Relaxed structures: R-3c LaCuO3(11-20) on Fm-3m NdTe(100)

3 cells of LaCuO3(11-20) on 6 of NdTe(100), with [1-102] along [011]; the film is strained by +0.7% and −3.8% in the plane and +1.8% along its normal. The learned potential PET-MAD placed the film on the substrate, for up to three pairs of terminations. DFT then relaxed up to 6 Å on each side of the interface, with the rest of the substrate held and the rest of the film rigid, and the same atoms of each slab alone.

The interface (30 Cu, 30 La, 24 Nd, 90 O and 24 Te atoms), relaxed in r2SCAN+rVV10:
198
Lattice="8.9645 0 0 0 13.4468 0 0 0 40.32" pbc="T T F"
Te 0.004 -0.001 6.901
Te 4.486 -0.001 6.901
Te 0.004 4.481 6.901
Te 4.486 4.481 6.901
Te 0.004 8.964 6.901
Te 4.486 8.964 6.901
Nd 2.246 2.242 7.355
Nd 6.728 2.242 7.355
Nd 2.246 6.724 7.355
Nd 6.728 6.724 7.355
Nd 2.246 11.206 7.355
Nd 6.728 11.206 7.355
Nd 0 4.479 10.268
Nd 4.482 4.479 10.268
Nd 0 8.961 10.268
Nd 4.482 8.961 10.268
Nd 0 13.443 10.268
Nd 4.482 13.443 10.268
Te 2.242 2.238 10.448
Te 6.725 2.238 10.448
Te 2.242 6.72 10.448
Te 6.725 6.72 10.448
Te 2.242 11.202 10.448
Te 6.725 11.202 10.448
Te 4.506 4.502 13.502
Te 8.944 4.504 13.499
Te 4.5 8.934 13.518
Te 8.951 8.921 13.517
Te 4.503 13.434 13.503
Te 8.953 13.441 13.474
Nd 2.244 2.239 13.576
Nd 2.24 11.198 13.633
Nd 6.732 2.231 13.809
Nd 2.242 6.702 13.921
Nd 6.738 11.2 13.894
Nd 6.717 6.715 14.156
Te 2.217 2.203 16.548
Te 2.061 11.375 16.607
Te 6.726 2.176 16.832
Te 2.244 6.537 16.931
Te 6.922 11.232 16.873
Te 6.649 6.709 17.096
Nd 4.157 0.08 18.129
Nd 0.32 8.916 18.135
Nd 0.09 4.129 18.313
Nd 0.218 0.229 18.355
Nd 4.194 4.001 18.389
Nd 4.295 9.722 18.439
O 2.169 9.364 19.307
O 2.261 0.031 19.473
O 4.45 1.925 19.453
O 4.605 11.757 19.467
O 2.143 4.135 19.608
O 0.208 2.138 19.665
O 7.714 4.962 19.81
O 8.167 9.037 20.033
O 8.066 12.781 20.035
O 4.957 8.354 20.062
O 4.662 4.524 20.522
Cu 2.748 12.168 20.812
Cu 2.921 5.355 20.937
La 2.579 1.954 21.001
Cu 5.707 3.053 21.1
Cu 8.863 7.592 21.051
Cu 6.016 9.531 21.089
Cu 8.624 0.899 21.164
La 6.025 6.373 21.241
O 1.433 6.473 21.175
La 5.915 12.92 21.321
La 0.044 10.914 21.41
La 2.882 8.52 21.474
La 8.931 4.272 21.639
O 6.629 1.606 21.676
O 2.461 10.869 22.156
O 6.73 10.854 22.166
O 3.787 6.4 22.254
O 3.631 13.335 22.31
O 0.58 1.992 22.423
O 8.158 6.402 22.5
O 6.52 4.08 22.609
O 2.15 4.354 22.736
O 0.591 8.705 22.666
O 8.341 13.168 22.658
O 5.17 8.838 22.757
O 3.155 2.143 23.393
O 5.941 6.504 23.728
Cu 4.415 0.881 23.766
O 0.028 10.996 23.822
O 5.817 13.058 23.909
La 7.447 1.874 24.036
Cu 1.518 3.034 23.963
La 4.398 4.256 24.034
Cu 7.352 5.312 24.012
La 1.413 6.455 24.039
Cu 4.443 7.54 23.972
Cu 1.431 9.812 23.983
Cu 7.446 12.024 23.953
O 2.869 8.582 24.095
La 7.415 8.649 24.102
La 4.436 10.875 24.076
La 1.492 13.141 24.074
O 8.847 4.118 24.174
O 5.141 2.083 25.065
O 0.892 1.723 25.194
O 3.744 6.258 25.212
O 6.728 10.74 25.204
O 2.175 11.041 25.208
O 8.099 6.611 25.283
O 2.278 3.999 25.531
O 6.542 4.401 25.515
O 5.238 8.529 25.543
O 0.582 8.849 25.546
O 8.218 13.039 25.509
O 3.56 13.325 25.494
O 7.416 1.955 26.455
O 1.44 6.437 26.455
O 4.428 10.92 26.455
Cu 8.912 0.837 26.778
La 2.935 1.958 26.786
Cu 5.924 3.077 26.779
La 8.911 4.199 26.772
Cu 2.935 5.319 26.778
La 5.923 6.441 26.786
Cu 8.912 7.559 26.779
La 2.935 8.681 26.772
Cu 5.923 9.802 26.778
La 8.911 10.923 26.786
Cu 2.935 12.042 26.779
La 5.923 13.164 26.772
O 4.425 4.193 27.103
O 7.413 8.675 27.103
O 1.437 13.157 27.103
O 5.288 1.734 28.059
O 0.587 2.179 28.057
O 8.276 6.217 28.059
O 3.576 6.662 28.057
O 2.3 10.699 28.059
O 6.564 11.144 28.057
O 6.778 3.978 28.335
O 2.083 4.417 28.338
O 0.802 8.46 28.335
O 5.071 8.899 28.338
O 3.79 12.943 28.335
O 8.059 13.381 28.338
O 2.936 1.957 29.241
O 5.924 6.439 29.241
O 8.912 10.921 29.241
Cu 4.42 0.824 29.557
La 7.415 1.955 29.625
Cu 1.451 3.087 29.559
La 4.428 4.195 29.562
Cu 7.408 5.306 29.557
La 1.439 6.437 29.625
Cu 4.439 7.569 29.559
La 7.416 8.677 29.562
Cu 1.432 9.788 29.557
La 4.427 10.919 29.625
Cu 7.427 12.052 29.559
La 1.44 13.159 29.562
O 8.911 4.197 29.905
O 2.935 8.679 29.905
O 5.923 13.162 29.905
O 0.798 1.772 30.694
O 5.075 2.138 30.694
O 3.786 6.255 30.694
O 8.063 6.62 30.694
O 6.775 10.737 30.694
O 2.086 11.102 30.694
O 2.331 4.052 31.268
O 6.532 4.334 31.27
O 5.319 8.535 31.268
O 0.555 8.816 31.27
O 8.307 13.017 31.268
O 3.543 13.299 31.27
O 7.417 1.954 32.12
O 1.44 6.436 32.12
O 4.428 10.918 32.12
La 8.912 4.192 32.327
La 2.935 8.675 32.327
La 5.923 13.157 32.327
Cu 0.049 0.915 32.406
La 2.931 1.949 32.438
Cu 5.817 2.992 32.405
Cu 3.038 5.397 32.406
La 5.919 6.431 32.438
Cu 8.805 7.474 32.405
Cu 6.026 9.879 32.406
La 8.907 10.913 32.438
Cu 2.829 11.957 32.405
O 4.432 4.202 32.872
O 7.42 8.684 32.872
O 1.444 13.167 32.872
O 5.035 1.593 33.38
O 0.828 2.314 33.384
O 8.023 6.075 33.38
O 3.816 6.797 33.384
O 2.047 10.557 33.38
O 6.804 11.279 33.384

The strained slab of R-3c LaCuO3(11-20) alone (30 Cu, 30 La and 90 O atoms), relaxed in r2SCAN+rVV10:
150
Lattice="8.9645 0 0 0 13.4468 0 0 0 26.88" pbc="T T F"
O 3.798 0.047 6.814
O 2.062 3.85 6.815
O 6.787 4.529 6.815
O 5.05 8.332 6.815
O 0.81 9.011 6.814
O 8.038 12.814 6.815
O 7.417 1.952 7.325
O 1.44 6.434 7.325
O 4.429 10.916 7.324
La 8.907 4.187 7.749
La 2.93 8.669 7.748
La 5.919 13.152 7.748
Cu 8.808 0.749 7.782
Cu 6.019 3.147 7.782
Cu 2.831 5.231 7.782
Cu 0.043 7.63 7.781
Cu 5.819 9.714 7.781
Cu 3.031 12.111 7.781
La 2.932 1.948 7.882
La 5.92 6.43 7.882
La 8.908 10.912 7.882
O 4.424 4.187 8.074
O 7.412 8.67 8.074
O 1.436 13.151 8.074
O 5.309 1.813 8.92
O 0.557 2.08 8.923
O 8.296 6.295 8.92
O 3.545 6.563 8.923
O 2.321 10.777 8.92
O 6.532 11.046 8.922
O 6.75 4.025 9.528
O 2.098 4.356 9.527
O 0.774 8.508 9.528
O 5.086 8.838 9.527
O 3.762 12.99 9.528
O 8.074 13.32 9.527
O 2.932 1.951 10.325
O 5.92 6.433 10.325
O 8.909 10.916 10.324
La 7.412 1.948 10.636
La 4.425 4.191 10.576
La 1.436 6.431 10.636
La 7.413 8.673 10.576
La 4.424 10.913 10.636
La 1.436 13.156 10.576
Cu 4.434 0.837 10.662
Cu 1.428 3.062 10.662
Cu 7.422 5.32 10.662
Cu 4.416 7.544 10.662
Cu 1.446 9.802 10.662
Cu 7.404 12.026 10.662
O 8.906 4.19 10.961
O 2.93 8.672 10.961
O 5.918 13.154 10.961
O 0.787 1.732 11.86
O 5.078 2.168 11.859
O 3.775 6.214 11.86
O 8.066 6.65 11.859
O 6.764 10.696 11.86
O 2.089 11.133 11.859
O 2.272 3.985 12.233
O 6.577 4.401 12.235
O 5.26 8.467 12.233
O 0.601 8.883 12.235
O 8.248 12.949 12.232
O 3.589 13.365 12.235
O 7.412 1.949 13.105
O 1.436 6.432 13.105
O 4.424 10.914 13.105
Cu 8.908 0.831 13.429
La 2.931 1.952 13.436
Cu 5.92 3.071 13.43
La 8.907 4.193 13.422
Cu 2.931 5.313 13.429
La 5.919 6.435 13.436
Cu 8.908 7.553 13.43
La 2.931 8.675 13.422
Cu 5.92 9.796 13.429
La 8.908 10.917 13.436
Cu 2.932 12.036 13.43
La 5.919 13.158 13.422
O 4.421 4.187 13.754
O 7.409 8.669 13.754
O 1.433 13.152 13.754
O 5.284 1.729 14.709
O 0.584 2.174 14.707
O 8.272 6.211 14.709
O 3.572 6.656 14.707
O 2.296 10.693 14.709
O 6.56 11.138 14.707
O 6.774 3.972 14.986
O 2.079 4.411 14.989
O 0.798 8.454 14.986
O 5.067 8.893 14.989
O 3.786 12.937 14.986
O 8.055 13.375 14.989
O 2.932 1.951 15.891
O 5.92 6.433 15.891
O 8.908 10.915 15.891
Cu 4.416 0.818 16.208
Cu 1.447 3.081 16.209
La 4.424 4.189 16.212
Cu 7.404 5.3 16.208
Cu 4.435 7.563 16.209
La 7.412 8.671 16.212
Cu 1.428 9.782 16.208
Cu 7.423 12.046 16.209
La 1.436 13.153 16.212
La 7.411 1.949 16.276
La 1.435 6.431 16.276
La 4.423 10.913 16.276
O 8.907 4.191 16.556
O 2.931 8.674 16.556
O 5.919 13.156 16.556
O 0.794 1.766 17.344
O 5.071 2.132 17.345
O 3.783 6.249 17.344
O 8.059 6.614 17.345
O 6.771 10.731 17.344
O 2.083 11.096 17.345
O 2.327 4.046 17.919
O 6.528 4.328 17.921
O 5.315 8.529 17.919
O 0.551 8.81 17.921
O 8.303 13.011 17.919
O 3.539 13.293 17.921
O 7.413 1.948 18.77
O 1.436 6.43 18.77
O 4.424 10.912 18.77
La 8.908 4.187 18.977
La 2.931 8.669 18.977
La 5.919 13.151 18.977
Cu 0.045 0.909 19.057
La 2.927 1.943 19.088
Cu 5.813 2.986 19.055
Cu 3.034 5.391 19.057
La 5.915 6.425 19.088
Cu 8.801 7.469 19.055
Cu 6.022 9.873 19.057
La 8.903 10.907 19.088
Cu 2.825 11.951 19.055
O 4.428 4.196 19.523
O 7.416 8.679 19.523
O 1.44 13.161 19.523
O 5.031 1.587 20.03
O 0.824 2.309 20.035
O 8.019 6.069 20.03
O 3.812 6.791 20.035
O 2.043 10.551 20.03
O 6.8 11.273 20.035

The interface (30 Cu, 30 La, 24 Nd, 90 O and 24 Te atoms), relaxed in r2SCAN+rVV10:
198
Lattice="8.9645 0 0 0 13.4468 0 0 0 40.32" pbc="T T F"
Te 0.004 -0.001 6.886
Te 4.486 -0.001 6.886
Te 0.004 4.481 6.886
Te 4.486 4.481 6.886
Te 0.004 8.964 6.886
Te 4.486 8.964 6.886
Nd 2.246 2.242 7.34
Nd 6.728 2.242 7.34
Nd 2.246 6.724 7.34
Nd 6.728 6.724 7.34
Nd 2.246 11.206 7.34
Nd 6.728 11.206 7.34
Nd 0 4.479 10.253
Nd 4.482 4.479 10.253
Nd 0 8.961 10.253
Nd 4.482 8.961 10.253
Nd 0 13.443 10.253
Nd 4.482 13.443 10.253
Te 2.242 2.238 10.433
Te 6.725 2.238 10.433
Te 2.242 6.72 10.433
Te 6.725 6.72 10.433
Te 2.242 11.202 10.433
Te 6.725 11.202 10.433
Te 4.497 0.005 13.456
Te 8.947 0.013 13.488
Te 4.497 4.521 13.506
Te 8.948 4.508 13.505
Te 4.509 8.946 13.479
Te 8.942 8.949 13.487
Nd 2.244 2.247 13.624
Nd 2.241 11.207 13.56
Nd 6.719 11.216 13.794
Nd 6.709 2.244 13.891
Nd 2.243 6.75 13.869
Nd 6.732 6.731 14.129
Te 2.318 11.269 16.528
Te 2.406 2.062 16.602
Te 6.759 11.261 16.821
Te 6.487 2.183 16.868
Te 2.25 6.981 16.873
Te 6.797 6.702 17.067
Nd 4.092 4.551 18.068
Nd 0.366 13.361 18.14
Nd 4.419 9.309 18.298
Nd 4.304 13.201 18.342
Nd 0.128 3.72 18.425
Nd 0.335 9.461 18.352
O 2.226 4.17 19.223
O 0.085 11.516 19.444
O 8.849 1.672 19.467
O 2.275 13.4 19.501
O 2.356 9.329 19.626
O 4.36 11.296 19.657
O 5.689 8.408 19.802
O 5.466 0.581 20.047
O 5.149 4.402 19.978
O 8.47 5.079 20.07
O 8.752 8.83 20.418
Cu 1.796 1.278 20.815
Cu 1.548 8.091 20.921
Cu 7.52 3.87 21.124
Cu 4.594 5.849 21.066
La 1.878 11.501 21.071
O 3.05 6.996 21.202
La 7.414 7.047 21.241
Cu 7.867 10.333 21.165
Cu 4.84 12.551 21.151
La 7.593 0.526 21.361
La 4.492 2.537 21.391
La 1.625 4.942 21.445
La 4.487 9.135 21.621
O 2.077 2.639 22.08
O 7.572 11.832 22.144
O 6.765 2.589 22.197
O 0.696 7.063 22.254
O 0.931 0.223 22.381
O 3.981 11.453 22.389
O 5.28 7.008 22.511
O 5.264 0.198 22.64
O 6.887 9.323 22.586
O 3.931 4.726 22.663
O 2.284 9.166 22.705
O 8.312 4.638 22.771
O 1.437 11.41 23.49
O 7.516 6.946 23.745
O 4.448 2.382 23.765
Cu 0.084 12.615 23.816
O 7.674 0.483 24.034
Cu 6.03 1.424 23.981
Cu 3.085 3.628 23.975
Cu 0.066 5.921 23.981
Cu 6.095 8.126 24.007
La 0.089 9.227 24.047
Cu 2.99 10.413 23.977
La 3.012 0.276 24.079
La 0.082 2.595 24.093
La 6.047 4.82 24.109
O 1.651 4.878 24.093
La 3.075 7.008 24.056
La 6.047 11.536 24.057
O 4.579 9.301 24.164
O 8.356 11.369 25.143
O 2.335 2.403 25.206
O 0.74 7.218 25.231
O 3.63 11.712 25.244
O 6.688 2.76 25.255
O 5.371 6.854 25.297
O 0.971 0.123 25.494
O 5.249 0.398 25.482
O 3.933 4.604 25.543
O 8.241 4.913 25.523
O 6.918 9.077 25.499
O 2.212 9.418 25.508
O 0.076 2.533 26.462
O 3.064 7.016 26.462
O 6.053 11.498 26.462
La 7.547 0.295 26.779
Cu 1.571 1.415 26.786
La 4.559 2.537 26.793
Cu 7.548 3.655 26.786
La 1.571 4.777 26.779
Cu 4.56 5.897 26.786
La 7.548 7.019 26.793
Cu 1.572 8.137 26.786
La 4.559 9.259 26.779
Cu 7.548 10.38 26.786
La 1.571 11.501 26.793
Cu 4.56 12.62 26.786
O 3.061 0.289 27.111
O 6.049 4.771 27.111
O 0.073 9.253 27.111
O 6.912 2.312 28.066
O 2.212 2.757 28.064
O 0.936 6.795 28.066
O 5.2 7.24 28.064
O 3.924 11.277 28.066
O 8.188 11.722 28.064
O 5.421 0.091 28.212
O 8.409 4.573 28.212
O 2.433 9.056 28.212
O 0.689 0.546 28.326
O 3.677 5.029 28.326
O 6.666 9.511 28.326
O 4.609 2.627 29.231
O 7.598 7.109 29.231
O 1.621 11.591 29.231
Cu 6.054 1.439 29.529
Cu 3.075 3.694 29.548
Cu 0.078 5.921 29.529
Cu 6.063 8.176 29.548
Cu 3.066 10.403 29.529
Cu 0.087 12.658 29.548
La 3.039 0.29 29.567
La 0.059 2.557 29.621
La 6.027 4.773 29.567
La 3.047 7.039 29.621
La 0.05 9.255 29.567
La 6.035 11.522 29.621
O 7.535 0.308 29.874
O 1.558 4.79 29.874
O 4.546 9.272 29.874
O 2.418 2.387 30.702
O 5.406 6.869 30.702
O 8.395 11.351 30.702
O 5.134 0.483 30.814
O 8.122 4.965 30.814
O 2.146 9.447 30.814
O 6.689 2.734 31.053
O 0.713 7.216 31.053
O 3.701 11.698 31.053
O 0.958 0.152 31.189
O 3.946 4.634 31.189
O 6.935 9.117 31.189
O 0.016 2.46 32.147
O 3.004 6.942 32.147
O 5.992 11.425 32.147
La 7.543 0.19 32.31
La 1.567 4.672 32.31
La 4.555 9.155 32.31
Cu 1.637 1.441 32.387
La 4.55 2.439 32.398
Cu 7.564 3.764 32.381
Cu 4.625 5.924 32.387
La 7.538 6.921 32.398
Cu 1.588 8.246 32.381
Cu 7.614 10.406 32.387
La 1.562 11.403 32.398
Cu 4.576 12.729 32.381
O 2.944 0.141 32.796
O 5.932 4.623 32.796
O 8.92 9.105 32.796
O 5.558 0.528 33.402
O 2.467 2.822 33.352
O 8.546 5.01 33.402
O 5.455 7.304 33.352
O 2.57 9.493 33.402
O 8.443 11.786 33.352

The strained slab of R-3c LaCuO3(11-20) alone (30 Cu, 30 La and 90 O atoms), relaxed in r2SCAN+rVV10:
150
Lattice="8.9645 0 0 0 13.4468 0 0 0 26.88" pbc="T T F"
O 2.558 2.793 6.806
O 5.546 7.276 6.806
O 8.534 11.758 6.806
O 5.479 0.596 6.853
O 8.467 5.078 6.853
O 2.49 9.56 6.853
O 8.928 2.389 7.489
O 2.951 6.871 7.489
O 5.94 11.354 7.489
La 7.553 0.237 7.825
Cu 1.609 1.545 7.812
Cu 7.632 3.718 7.809
La 1.577 4.719 7.825
Cu 4.597 6.027 7.812
Cu 1.655 8.2 7.809
La 4.565 9.201 7.825
Cu 7.585 10.51 7.812
Cu 4.644 12.683 7.809
La 4.558 2.459 7.895
La 7.546 6.941 7.895
La 1.57 11.424 7.895
O 3.044 0.276 8.025
O 6.032 4.758 8.025
O 0.056 9.24 8.025
O 6.898 2.478 9.02
O 0.921 6.96 9.02
O 3.91 11.442 9.02
O 0.771 0.466 9.133
O 3.76 4.948 9.133
O 6.748 9.431 9.133
O 2.161 2.736 9.406
O 5.149 7.218 9.406
O 8.137 11.701 9.406
O 5.429 0.169 9.518
O 8.418 4.651 9.518
O 2.441 9.133 9.518
O 4.514 2.488 10.363
O 7.502 6.97 10.363
O 1.526 11.452 10.363
La 3.049 0.312 10.564
La 0.055 2.531 10.636
La 6.037 4.794 10.564
La 3.043 7.013 10.636
La 0.061 9.277 10.564
La 6.031 11.495 10.636
Cu 6.059 1.449 10.688
Cu 3.069 3.676 10.69
Cu 0.083 5.931 10.688
Cu 6.057 8.158 10.69
Cu 3.071 10.414 10.688
Cu 0.081 12.64 10.69
O 7.619 0.419 10.966
O 1.642 4.901 10.966
O 4.63 9.383 10.966
O 6.648 2.782 11.903
O 0.672 7.265 11.903
O 3.66 11.747 11.903
O 2.412 2.361 12.035
O 5.401 6.843 12.035
O 8.389 11.325 12.035
O 0.982 0.083 12.094
O 3.97 4.565 12.094
O 6.958 9.047 12.094
O 5.222 0.463 12.206
O 8.21 4.945 12.206
O 2.233 9.427 12.206
O 0.072 2.534 13.114
O 3.06 7.017 13.114
O 6.048 11.499 13.114
La 7.543 0.296 13.431
Cu 1.567 1.416 13.438
La 4.555 2.538 13.445
Cu 7.544 3.656 13.438
La 1.567 4.778 13.431
Cu 4.555 5.898 13.438
La 7.543 7.02 13.445
Cu 1.567 8.138 13.438
La 4.555 9.261 13.431
Cu 7.543 10.381 13.438
La 1.567 11.502 13.445
Cu 4.556 12.621 13.438
O 3.057 0.29 13.763
O 6.045 4.772 13.763
O 0.069 9.254 13.763
O 6.908 2.314 14.718
O 2.208 2.759 14.716
O 0.932 6.796 14.718
O 5.196 7.241 14.716
O 3.92 11.278 14.718
O 8.184 11.723 14.716
O 5.416 0.092 14.865
O 8.405 4.574 14.865
O 2.428 9.057 14.865
O 0.685 0.547 14.978
O 3.673 5.03 14.978
O 6.661 9.512 14.978
O 4.605 2.628 15.883
O 7.593 7.11 15.883
O 1.617 11.592 15.883
La 3.034 0.291 16.219
Cu 6.05 1.44 16.181
Cu 3.071 3.695 16.2
La 6.022 4.774 16.219
Cu 0.073 5.922 16.181
Cu 6.059 8.177 16.2
La 0.046 9.256 16.219
Cu 3.061 10.404 16.181
Cu 0.082 12.659 16.2
La 0.054 2.558 16.273
La 3.043 7.04 16.273
La 6.031 11.523 16.273
O 7.53 0.309 16.526
O 1.554 4.791 16.526
O 4.542 9.273 16.526
O 2.414 2.388 17.354
O 5.402 6.87 17.354
O 8.39 11.352 17.354
O 5.13 0.484 17.466
O 8.118 4.966 17.466
O 2.142 9.448 17.466
O 6.685 2.735 17.705
O 0.709 7.217 17.705
O 3.697 11.7 17.705
O 0.954 0.153 17.841
O 3.942 4.635 17.841
O 6.93 9.118 17.841
O 0.011 2.461 18.799
O 3 6.943 18.799
O 5.988 11.426 18.799
La 7.539 0.191 18.962
Cu 1.633 1.442 19.039
Cu 7.56 3.765 19.033
La 1.563 4.673 18.962
Cu 4.621 5.925 19.039
Cu 1.584 8.247 19.033
La 4.551 9.156 18.962
Cu 7.609 10.407 19.039
Cu 4.572 12.73 19.033
La 4.545 2.44 19.05
La 7.534 6.922 19.05
La 1.557 11.404 19.05
O 2.939 0.142 19.448
O 5.928 4.624 19.448
O 8.916 9.107 19.448
O 2.463 2.823 20.005
O 5.451 7.305 20.005
O 8.439 11.787 20.005
O 5.554 0.529 20.055
O 8.542 5.011 20.055
O 2.565 9.494 20.055
